Relaxed structures from a DFT study of vanadium (V, which isn't a vacancy) on Si's site in Si (Fd-3m)

They can include metastable forms and reference structures, such as a clean host or a free molecule. Learned potentials proposed many of the starting structures, and made any amorphous part.

A periodic cell (Si255V, net moment 3 μB), relaxed in r2SCAN:
256
Lattice="-10.8885 10.8885 10.8885 10.8885 -10.8885 10.8885 10.8885 10.8885 -10.8885" pbc="T T T"
Si 9.528 9.53 -9.525
Si 10.888 8.166 -8.166
Si 8.165 10.89 -8.165
Si 9.529 6.806 -6.802
Si 6.821 9.524 -6.791
Si 10.889 5.444 -5.444
Si 8.177 8.166 -5.433
Si 5.444 10.889 -5.445
Si 10.887 10.886 -5.445
Si 4.084 4.082 -4.083
Si 9.528 4.083 -4.083
Si 14.972 4.083 -4.084
Si 6.806 6.804 -4.083
Si 12.25 6.804 -4.082
Si 4.083 9.527 -4.085
Si 9.534 9.526 -4.076
Si 6.805 12.249 -4.084
Si 4.084 14.976 -4.078
Si 5.444 2.722 -2.722
Si 10.888 2.721 -2.722
Si 16.33 2.722 -2.72
Si 2.722 5.444 -2.723
Si 8.166 5.444 -2.722
Si 13.61 5.443 -2.722
Si 5.444 8.166 -2.723
Si 10.892 8.165 -2.718
Si 2.722 10.888 -2.723
Si 8.165 10.887 -2.722
Si 5.444 13.61 -2.722
Si 2.723 16.336 -2.719
Si 4.084 1.36 -1.36
Si 9.519 1.369 -1.358
Si 14.971 1.359 -1.361
Si 1.362 4.084 -1.362
Si 6.8 4.088 -1.362
Si 12.25 4.081 -1.361
Si 4.081 6.807 -1.363
Si 9.528 6.804 -1.361
Si 14.97 6.803 -1.359
Si 1.362 9.526 -1.364
Si 6.804 9.526 -1.362
Si 4.083 12.249 -1.362
Si 9.524 12.247 -1.361
Si 1.363 14.972 -1.36
Si -0.001 0 -0.001
Si 5.445 0 0
Si 10.881 0.007 -0.006
Si 16.342 0.017 0.011
Si 2.722 2.722 -0.001
Si 8.158 2.73 -0.001
Si 13.61 2.72 0
Si 0.004 5.448 -0.001
Si 5.441 5.448 -0.001
Si 10.888 5.443 -0.001
Si 2.721 8.167 0
Si 8.166 8.166 -0.001
Si 0.003 10.885 0.002
Si 5.44 10.884 -0.001
Si 2.723 13.61 0
Si 8.155 13.6 0
Si 0.001 16.332 0.001
Si 4.086 -1.362 1.36
Si 15.009 -1.332 1.39
Si 1.361 1.361 1.36
Si 6.807 1.36 1.36
Si 12.252 1.355 1.359
Si 17.709 1.376 1.358
Si -1.355 4.09 1.36
Si 4.082 4.084 1.359
Si 9.528 4.081 1.36
Si 14.972 4.081 1.361
Si 1.362 6.808 1.36
Si 6.805 6.806 1.359
Si 12.25 6.802 1.36
Si -1.362 9.526 1.361
Si 4.081 9.526 1.36
Si 9.527 9.527 1.36
Si 1.362 12.25 1.361
Si 6.798 12.243 1.36
Si -1.358 14.972 1.364
Si 4.084 14.973 1.36
Si 1.362 17.696 1.36
Si 5.445 -2.723 2.722
Si 10.881 -2.728 2.73
Si 16.342 -2.711 2.739
Si 2.72 -0.004 2.719
Si 8.168 -0.002 2.72
Si 13.617 0.007 2.729
Si -0.001 2.721 2.72
Si 5.443 2.722 2.72
Si 10.891 2.72 2.72
Si 16.333 2.721 2.722
Si -2.723 5.444 2.721
Si 2.721 5.444 2.721
Si 8.166 5.445 2.72
Si 13.611 5.443 2.722
Si -0.001 8.166 2.723
Si 5.444 8.167 2.721
Si 10.892 8.168 2.719
Si -2.722 10.886 2.724
Si 2.722 10.889 2.722
Si 8.167 10.889 2.72
Si 0.002 13.61 2.723
Si 5.444 13.611 2.721
Si -2.72 16.332 2.726
Si 2.723 16.337 2.718
Si 4.084 -4.083 4.083
Si 9.519 -4.08 4.092
Si 14.971 -4.083 4.081
Si 1.361 -1.362 4.083
Si 6.807 -1.362 4.083
Si 12.252 -1.363 4.077
Si -1.361 1.361 4.084
Si 4.086 1.354 4.077
Si 9.53 1.359 4.081
Si 14.968 1.369 4.091
Si -4.084 4.083 4.083
Si 1.358 4.083 4.08
Si 6.806 4.082 4.08
Si 12.25 4.081 4.083
Si -1.365 6.806 4.081
Si 4.08 6.808 4.079
Si 9.534 6.802 4.077
Si 1.358 9.53 4.082
Si 6.805 9.53 4.08
Si -1.362 12.25 4.083
Si 4.082 12.253 4.081
Si -4.085 14.973 4.085
Si 1.362 14.979 4.077
Si 5.444 -5.444 5.444
Si 10.888 -5.444 5.443
Si 16.33 -5.442 5.445
Si 2.722 -2.723 5.444
Si 13.61 -2.722 5.443
Si 5.443 -0.002 5.444
Si 10.89 -0.002 5.443
Si -2.723 2.723 5.445
Si 2.714 2.71 5.432
Si 8.165 2.723 5.445
Si -5.445 5.444 5.444
Si -0.004 5.444 5.441
Si 5.44 5.448 5.442
Si 10.89 5.445 5.444
Si -2.734 8.166 5.434
Si 2.72 8.168 5.442
Si 8.178 8.174 5.432
Si -5.444 10.887 5.445
Si -0.002 10.89 5.445
Si 5.444 10.892 5.441
Si -2.723 13.611 5.445
Si 2.722 13.622 5.434
Si 8.158 -2.723 5.452
Si 13.611 2.73 5.452
Si 9.528 -6.805 6.805
Si 6.8 -4.084 6.81
Si 12.25 -4.083 6.804
Si 4.082 -1.363 6.806
Si 9.528 -1.362 6.804
Si 1.358 1.357 6.806
Si 6.806 1.358 6.804
Si 12.25 1.36 6.804
Si -1.363 4.084 6.807
Si 4.087 4.062 6.785
Si 9.53 4.082 6.804
Si -4.084 6.804 6.804
Si 1.349 6.814 6.798
Si 6.825 6.801 6.785
Si 12.251 6.806 6.806
Si -6.805 9.526 6.807
Si -1.376 9.524 6.79
Si 4.074 9.539 6.798
Si 9.531 9.53 6.805
Si -4.083 12.249 6.806
Si 1.364 12.264 6.79
Si 6.804 12.251 6.806
Si 2.694 5.419 8.141
Si 5.469 8.194 8.141
Si 10.89 -8.166 8.166
Si 8.166 -5.444 8.167
Si 5.441 -2.723 8.17
Si 10.888 -2.723 8.166
Si 2.721 -0.002 8.166
Si 8.166 -0.002 8.168
Si -0.004 2.719 8.166
Si 5.44 2.719 8.17
Si 10.89 2.722 8.168
Si -2.722 5.447 8.169
Si 8.169 5.448 8.17
Si -5.443 8.166 8.167
Si -0.017 8.177 8.157
Si 10.89 8.167 8.166
Si -8.165 10.884 8.171
Si -2.721 10.889 8.166
Si 2.71 10.905 8.157
Si 8.169 10.892 8.166
Si 4.226 6.663 9.385
Si 9.529 -9.524 9.528
Si 6.806 -6.805 9.527
Si 9.528 -4.083 9.527
Si 1.362 -1.362 9.53
Si 6.805 -1.363 9.528
Si 4.08 1.357 9.53
Si 9.534 1.354 9.525
Si -4.084 4.082 9.527
Si 1.349 4.076 9.537
Si 6.825 4.062 9.524
Si -6.803 6.807 9.529
Si -1.359 6.806 9.528
Si 9.531 6.808 9.53
Si -9.527 9.526 9.53
Si -4.081 9.527 9.527
Si 6.812 9.539 9.537
Si 1.331 9.557 9.49
V 2.783 8.104 10.827
Si 8.176 -8.155 10.888
Si 5.444 -5.446 10.889
Si 2.721 -2.723 10.889
Si 8.166 -2.723 10.889
Si -0.001 0 10.888
Si 5.444 -0.002 10.89
Si 2.72 2.72 10.89
Si 8.178 2.71 10.896
Si -5.443 5.444 10.888
Si -0.017 5.435 10.9
Si 5.469 5.419 10.916
Si -8.166 8.167 10.889
Si -2.721 8.167 10.889
Si 8.168 8.168 10.89
Si 6.804 -4.084 12.249
Si 4.081 -1.362 12.249
Si -1.376 4.067 12.247
Si -4.081 6.805 12.249
Si -1.355 9.525 12.248
Si 1.358 1.359 12.252
Si 6.805 1.357 12.253
Si 4.074 4.076 12.261
Si 1.331 6.768 12.28
Si 6.812 6.814 12.261
Si 5.44 -2.724 13.607
Si 2.722 0 13.611
Si -0.002 2.723 13.612
Si 5.444 2.719 13.615
Si -2.721 5.444 13.611
Si 2.711 5.434 13.628
Si 4.083 -4.084 14.971
Si 1.362 -1.362 14.972
Si 6.798 -1.362 14.965
Si -1.362 1.36 14.972
Si 4.082 1.358 14.976
Si -4.083 4.083 14.971
Si 1.364 4.067 14.987
Si 2.723 -2.722 16.333
Si 0.002 0.001 16.332
Si -2.723 2.723 16.333
Si 2.722 2.711 16.344
Si 1.362 1.354 17.701

A periodic cell (Si255V, net moment 3 μB), relaxed in HSE06:
256
Lattice="-10.8781 10.8781 10.8781 10.8781 -10.8781 10.8781 10.8781 10.8781 -10.8781" pbc="T T T"
Si 9.52 9.523 -9.514
Si 10.878 8.159 -8.157
Si 8.157 10.881 -8.156
Si 9.52 6.801 -6.794
Si 6.815 9.518 -6.78
Si 5.436 5.442 -5.438
Si 10.879 5.44 -5.437
Si 8.169 8.159 -5.425
Si 5.438 10.88 -5.438
Si 10.877 10.877 -5.439
Si 4.079 4.079 -4.077
Si 9.517 4.08 -4.078
Si 14.957 4.081 -4.08
Si 6.799 6.799 -4.077
Si 12.238 6.799 -4.077
Si 9.525 9.518 -4.07
Si 6.797 12.238 -4.078
Si 4.078 14.962 -4.075
Si 5.438 2.72 -2.718
Si 10.876 2.72 -2.719
Si 16.314 2.721 -2.717
Si 2.718 5.44 -2.72
Si 8.157 5.44 -2.718
Si 13.596 5.438 -2.718
Si 5.437 8.159 -2.72
Si 10.882 8.158 -2.714
Si 2.718 10.879 -2.721
Si 8.157 10.877 -2.719
Si 5.437 13.598 -2.719
Si 2.72 16.32 -2.716
Si 4.079 1.36 -1.358
Si 9.51 1.367 -1.356
Si 14.956 1.359 -1.359
Si 1.36 4.081 -1.36
Si 6.794 4.084 -1.359
Si 12.237 4.078 -1.359
Si 4.077 6.801 -1.361
Si 9.518 6.798 -1.358
Si 14.955 6.797 -1.358
Si 6.797 9.517 -1.36
Si 4.077 12.238 -1.36
Si 9.513 12.235 -1.358
Si 1.36 14.958 -1.359
Si 6.797 14.957 -1.36
Si 0 0.001 0.001
Si 5.44 0.001 0.001
Si 16.329 0.023 0.014
Si 2.719 2.72 0
Si 8.151 2.726 0
Si 13.596 2.718 0.001
Si 0.003 5.444 -0.001
Si 5.435 5.442 0
Si 10.877 5.438 0.001
Si 16.316 5.438 0.001
Si 2.718 8.16 -0.001
Si 8.158 8.159 0
Si 13.596 8.158 0.001
Si 0.002 10.876 0.002
Si 5.433 10.874 -0.001
Si 2.72 13.598 0
Si 8.145 13.587 0.001
Si 0.002 16.317 0.001
Si 4.081 -1.36 1.36
Si 15.002 -1.33 1.39
Si 1.359 1.361 1.36
Si 6.8 1.359 1.36
Si 12.24 1.352 1.358
Si 17.693 1.379 1.359
Si -1.353 4.088 1.36
Si 4.078 4.08 1.359
Si 9.518 4.077 1.36
Si 14.956 4.078 1.36
Si 1.36 6.802 1.36
Si 6.798 6.799 1.359
Si 12.237 6.797 1.36
Si -1.361 9.518 1.36
Si 4.075 9.518 1.36
Si 9.517 9.518 1.36
Si 1.359 12.239 1.36
Si 6.789 12.231 1.36
Si -1.357 14.959 1.363
Si 4.079 14.959 1.359
Si 1.36 17.68 1.359
Si 5.44 -2.719 2.72
Si 16.329 -2.706 2.742
Si 2.717 -0.003 2.717
Si 8.162 -0.003 2.717
Si 13.605 0.005 2.725
Si -0.002 2.72 2.719
Si 5.438 2.719 2.718
Si 10.88 2.716 2.717
Si 16.316 2.72 2.721
Si 2.718 5.439 2.718
Si 8.158 5.439 2.718
Si 13.597 5.438 2.72
Si -0.002 8.159 2.72
Si 5.439 8.16 2.718
Si 10.88 8.16 2.717
Si -2.72 10.877 2.721
Si 2.719 10.879 2.72
Si 8.158 10.879 2.719
Si 0.001 13.598 2.721
Si 5.438 13.599 2.719
Si -2.717 16.317 2.725
Si 2.72 16.322 2.716
Si 4.079 -4.078 4.079
Si 9.51 -4.076 4.087
Si 14.956 -4.079 4.079
Si 1.36 -1.36 4.081
Si 6.8 -1.359 4.079
Si 12.24 -1.362 4.072
Si -1.36 1.361 4.081
Si 4.081 1.354 4.074
Si 9.519 1.358 4.078
Si 14.953 1.367 4.087
Si -4.081 4.08 4.08
Si 1.356 4.081 4.076
Si 6.799 4.079 4.078
Si 12.237 4.077 4.079
Si -1.365 6.801 4.077
Si 4.076 6.802 4.075
Si 9.523 6.796 4.074
Si 14.955 6.798 4.079
Si 1.355 9.523 4.078
Si 6.797 9.521 4.077
Si -1.362 12.239 4.079
Si 4.077 12.243 4.077
Si 9.516 12.237 4.081
Si -4.082 14.959 4.082
Si 1.359 14.966 4.073
Si 5.438 -5.438 5.44
Si 10.876 -5.439 5.44
Si 2.719 -2.72 5.44
Si 8.151 -2.72 5.446
Si 13.596 -2.719 5.438
Si 5.438 -0.001 5.439
Si 10.88 -0.003 5.436
Si -2.721 2.72 5.44
Si 2.71 2.708 5.427
Si 8.158 2.72 5.439
Si 13.597 2.726 5.446
Si -5.441 5.44 5.44
Si -0.006 5.438 5.436
Si 5.434 5.443 5.436
Si 10.879 5.44 5.439
Si -2.734 8.159 5.428
Si 2.717 8.161 5.434
Si 8.17 8.167 5.427
Si -5.44 10.877 5.441
Si -0.003 10.881 5.44
Si 5.439 10.883 5.436
Si -2.721 13.599 5.44
Si 2.719 13.611 5.428
Si 9.517 -6.798 6.8
Si 6.794 -4.079 6.803
Si 12.237 -4.079 6.798
Si 4.078 -1.361 6.799
Si 9.518 -1.359 6.797
Si 14.956 -1.359 6.798
Si 1.356 1.357 6.8
Si 6.799 1.359 6.798
Si 12.237 1.359 6.797
Si -1.363 4.081 6.801
Si 4.083 4.06 6.779
Si 9.519 4.079 6.798
Si -4.082 6.799 6.799
Si 1.342 6.814 6.789
Si 6.818 6.795 6.78
Si 12.238 6.799 6.8
Si -6.799 9.517 6.801
Si -1.379 9.518 6.782
Si 4.063 9.535 6.789
Si 9.521 9.521 6.8
Si -4.081 12.238 6.8
Si 6.796 12.241 6.801
Si 1.36 12.257 6.782
Si 2.675 5.407 8.127
Si -0.023 8.172 8.146
Si 5.47 8.202 8.127
Si 2.705 10.901 8.146
Si 10.879 -8.157 8.159
Si 8.157 -5.438 8.16
Si 5.435 -2.72 8.162
Si 10.877 -2.719 8.158
Si 2.718 -0.002 8.159
Si 8.158 -0.001 8.159
Si -0.006 2.716 8.158
Si 5.434 2.716 8.163
Si 10.879 2.719 8.159
Si -2.721 5.442 8.162
Si 8.161 5.443 8.163
Si -5.439 8.159 8.16
Si 10.88 8.16 8.159
Si -8.158 10.874 8.164
Si -2.721 10.88 8.159
Si 8.162 10.883 8.158
Si 4.262 6.616 9.335
Si 9.52 -9.514 9.52
Si 6.799 -6.797 9.519
Si 9.518 -4.078 9.518
Si 1.36 -1.36 9.522
Si 6.798 -1.361 9.519
Si 12.237 -1.36 9.516
Si 4.076 1.355 9.521
Si 9.523 1.354 9.516
Si 1.342 4.069 9.534
Si 6.818 4.06 9.515
Si -6.798 6.801 9.521
Si -1.36 6.799 9.519
Si 9.522 6.802 9.522
Si -9.518 9.518 9.522
Si -4.079 9.519 9.519
Si 1.329 9.548 9.473
Si 6.809 9.535 9.534
V 2.794 8.083 10.803
Si 8.169 -8.145 10.879
Si 8.158 -2.72 10.879
Si -0.002 0 10.879
Si 5.439 -0.002 10.879
Si 2.717 2.714 10.881
Si 8.17 2.708 10.887
Si -5.439 5.44 10.879
Si -0.023 5.426 10.892
Si 5.47 5.408 10.922
Si -8.158 8.16 10.879
Si -2.719 8.159 10.879
Si 8.163 8.161 10.881
Si -0.006 10.883 10.87
Si 6.797 -4.079 12.237
Si 4.075 -1.36 12.237
Si 1.355 1.358 12.243
Si 6.797 1.357 12.241
Si -1.379 4.062 12.237
Si -4.079 6.8 12.238
Si -1.353 9.516 12.236
Si 4.063 4.069 12.255
Si 1.329 6.753 12.268
Si 6.809 6.815 12.255
Si 8.157 -5.439 13.597
Si 5.433 -2.721 13.594
Si 2.719 0 13.599
Si -0.003 2.72 13.601
Si 5.439 2.716 13.603
Si -2.721 5.439 13.599
Si 2.705 5.426 13.621
Si -0.006 8.15 13.603
Si 1.359 -1.36 14.959
Si 6.789 -1.36 14.951
Si 4.077 1.357 14.962
Si -4.081 4.08 14.958
Si 1.36 4.062 14.977
Si 2.72 -2.719 16.318
Si 0.001 0.001 16.318
Si -2.721 2.721 16.318
Si 2.719 2.708 16.331
Si 1.359 1.353 17.686

A periodic cell (Si255V, net moment 1 μB), relaxed in HSE06:
256
Lattice="-10.8781 10.8781 10.8781 10.8781 -10.8781 10.8781 10.8781 10.8781 -10.8781" pbc="T T T"
Si 9.516 9.518 -9.517
Si 10.878 8.159 -8.159
Si 9.518 6.799 -6.8
Si 5.436 5.437 -5.438
Si 8.156 8.157 -5.442
Si 13.597 8.157 -5.442
Si 10.876 10.878 -5.442
Si 4.078 4.095 -4.057
Si 9.517 4.079 -4.08
Si 6.798 6.797 -4.08
Si 12.236 6.796 -4.085
Si 4.078 9.518 -4.079
Si 9.515 9.517 -4.085
Si 6.791 12.239 -4.087
Si 4.079 14.957 -4.077
Si 5.439 2.72 -2.713
Si 10.877 2.719 -2.72
Si 16.316 2.72 -2.719
Si 8.158 5.439 -2.719
Si 13.595 5.427 -2.734
Si 2.717 5.451 -2.705
Si 5.438 8.158 -2.719
Si 10.875 8.156 -2.727
Si 2.719 10.878 -2.719
Si 8.146 10.876 -2.734
Si 5.439 13.597 -2.719
Si 2.721 16.306 -2.706
Si 4.079 1.36 -1.355
Si 9.525 1.36 -1.351
Si 14.956 1.36 -1.359
Si 20.393 1.361 -1.354
Si 1.358 4.082 -1.354
Si 6.8 4.081 -1.356
Si 12.237 4.079 -1.362
Si 4.079 6.806 -1.351
Si 9.519 6.8 -1.361
Si 14.956 6.783 -1.382
Si 1.359 9.519 -1.359
Si 6.798 9.518 -1.362
Si 12.235 9.516 -1.371
Si 4.079 12.237 -1.359
Si 9.502 12.237 -1.382
Si 1.359 14.951 -1.352
Si 4.08 17.674 -1.354
Si -0.002 0 0.003
Si 5.44 0 0.003
Si 10.882 -0.001 0.005
Si 16.312 0 0.005
Si 2.718 2.721 0.003
Si 8.16 2.72 0.003
Si 13.597 2.72 -0.001
Si -0.002 5.441 0.003
Si 5.439 5.441 0.002
Si 10.878 5.44 0
Si 13.594 8.138 -0.03
Si 2.718 8.164 0.005
Si 8.159 8.159 0
Si -0.002 10.879 -0.001
Si 5.439 10.878 -0.001
Si 10.857 10.874 -0.03
Si 2.72 13.593 0.004
Si -0.001 16.315 0.002
Si 4.079 -1.36 1.361
Si 9.52 -1.36 1.362
Si 14.955 -1.361 1.362
Si 1.359 1.36 1.361
Si 6.799 1.36 1.361
Si 12.24 1.361 1.362
Si 17.674 1.36 1.361
Si -1.36 4.079 1.361
Si 4.079 4.081 1.361
Si 9.519 4.08 1.36
Si 14.956 4.08 1.359
Si 1.358 6.801 1.362
Si 6.799 6.8 1.36
Si 12.241 6.799 1.357
Si 4.08 9.521 1.362
Si 9.518 9.522 1.357
Si 1.358 12.236 1.361
Si 6.799 12.237 1.359
Si -1.362 14.956 1.36
Si 4.08 14.955 1.361
Si 1.359 17.676 1.361
Si 5.438 -2.719 2.72
Si 10.879 -2.721 2.72
Si 16.315 -2.721 2.72
Si 2.719 0 2.72
Si 8.159 0 2.72
Si 13.597 0 2.72
Si 19.034 0 2.72
Si -0.001 2.72 2.72
Si 5.438 2.719 2.719
Si 10.879 2.721 2.72
Si 16.315 2.721 2.72
Si -2.719 5.438 2.72
Si 2.719 5.441 2.72
Si 8.157 5.438 2.719
Si 13.597 5.44 2.719
Si -0.002 8.16 2.72
Si 5.44 8.16 2.72
Si 10.876 8.157 2.713
Si -2.72 10.878 2.72
Si 2.719 10.878 2.72
Si 8.159 10.878 2.72
Si -0.002 13.596 2.72
Si 5.44 13.596 2.72
Si -2.719 16.318 2.719
Si 2.719 16.316 2.72
Si 9.519 -4.081 4.079
Si 14.956 -4.08 4.081
Si 1.359 -1.36 4.078
Si 6.799 -1.36 4.079
Si 12.24 -1.361 4.078
Si 17.674 -1.36 4.078
Si -1.362 1.36 4.078
Si 4.079 1.36 4.079
Si 9.52 1.36 4.078
Si 14.954 1.361 4.078
Si 1.359 4.08 4.079
Si 6.798 4.079 4.078
Si 12.238 4.081 4.08
Si -1.362 6.8 4.079
Si 4.079 6.801 4.078
Si 9.516 6.797 4.078
Si 14.953 6.799 4.082
Si -4.08 9.522 4.082
Si 1.358 9.521 4.078
Si 6.799 9.519 4.08
Si -1.361 12.237 4.081
Si 4.08 12.235 4.078
Si 9.518 12.234 4.082
Si -4.079 14.959 4.078
Si 1.359 14.955 4.078
Si 12.195 9.476 4.153
Si 10.878 -5.44 5.44
Si 8.16 -2.72 5.437
Si 13.597 -2.72 5.44
Si 5.44 0 5.437
Si 10.882 0.001 5.435
Si 16.312 0 5.435
Si -2.722 2.72 5.437
Si 2.719 2.721 5.437
Si 8.16 2.721 5.436
Si 13.597 2.721 5.44
Si -5.44 5.44 5.44
Si -0.001 5.441 5.437
Si 5.44 5.441 5.437
Si 10.88 5.441 5.441
Si -2.721 8.16 5.44
Si 2.72 8.163 5.435
Si 8.16 8.161 5.44
Si -0.001 10.878 5.44
Si 5.44 10.878 5.44
Si -2.722 13.595 5.44
Si 2.718 13.592 5.435
Si -0.002 16.315 5.436
Si 13.601 8.139 5.469
Si -5.418 10.874 5.47
Si 10.858 10.882 5.469
Si 9.519 -6.8 6.8
Si 6.8 -4.081 6.796
Si 12.237 -4.079 6.801
Si 4.079 -1.36 6.794
Si 9.525 -1.361 6.791
Si 1.359 1.36 6.794
Si 6.801 1.361 6.794
Si 12.238 1.36 6.799
Si -1.362 4.081 6.796
Si 4.08 4.082 6.794
Si 9.518 4.081 6.798
Si -4.081 6.8 6.8
Si 1.359 6.806 6.791
Si 6.8 6.799 6.799
Si 12.238 6.784 6.82
Si -6.797 9.516 6.811
Si -1.36 9.518 6.801
Si 4.079 9.519 6.799
Si 9.503 9.519 6.82
Si -4.064 12.237 6.821
Si 1.359 12.237 6.799
Si 6.798 12.238 6.801
Si 4.08 14.95 6.791
Si 8.169 0.002 8.145
Si 2.721 5.45 8.145
Si 10.875 -8.157 8.166
Si 8.158 -5.439 8.158
Si 5.439 -2.72 8.152
Si 10.877 -2.719 8.159
Si 2.719 0 8.152
Si -0.001 2.72 8.152
Si 5.441 2.722 8.152
Si 10.878 2.72 8.159
Si -2.72 5.439 8.159
Si 8.158 5.439 8.159
Si -5.437 8.156 8.167
Si 0 8.158 8.159
Si 5.439 8.159 8.159
Si 10.877 8.158 8.165
Si -8.159 10.878 8.165
Si -2.709 10.876 8.173
Si 2.719 10.878 8.159
Si 8.147 10.88 8.172
Si 6.798 -6.798 9.519
Si 9.517 -4.079 9.519
Si 6.814 -1.359 9.496
Si 4.081 1.362 9.507
Si 9.518 1.36 9.517
Si -4.079 4.079 9.519
Si 1.36 4.095 9.497
Si 6.798 4.078 9.518
Si -1.36 6.798 9.519
Si 4.079 6.799 9.517
Si 9.517 6.797 9.522
Si -9.519 9.518 9.523
Si -4.077 9.517 9.524
Si 1.36 9.518 9.519
Si 6.791 9.518 9.526
Si 5.459 0.003 10.848
Si 2.722 2.74 10.848
Si 8.156 -8.157 10.881
Si 5.436 -5.437 10.877
Si 8.156 -2.717 10.877
Si -2.718 2.717 10.877
Si 8.157 2.718 10.878
Si -5.438 5.437 10.881
Si 0.002 5.437 10.877
Si 5.438 5.438 10.878
Si -8.159 8.157 10.881
Si -2.718 8.157 10.881
Si 2.719 8.157 10.878
Si 8.156 8.158 10.88
Si 6.8 -4.081 12.239
Si 4.124 -1.405 12.162
Si 9.517 -1.359 12.237
Si 1.314 1.404 12.162
Si 6.797 1.355 12.236
Si -1.362 4.081 12.239
Si 4.074 4.079 12.236
Si -4.08 6.799 12.239
Si 1.36 6.798 12.237
Si 6.797 6.798 12.238
Si 5.44 -2.722 13.604
V 2.72 0.001 13.595
Si -0.002 2.722 13.604
Si 5.439 2.72 13.592
Si -2.721 5.44 13.599
Si 2.719 5.438 13.598
Si 6.797 -6.797 14.957
Si 4.122 1.403 15.034
Si -4.078 4.078 14.957
Si 1.363 4.079 14.96
Si -6.799 6.798 14.957
Si -2.719 2.718 16.318
Si 2.715 2.741 16.348
Si -5.439 5.437 16.315
Si 1.357 1.362 17.689
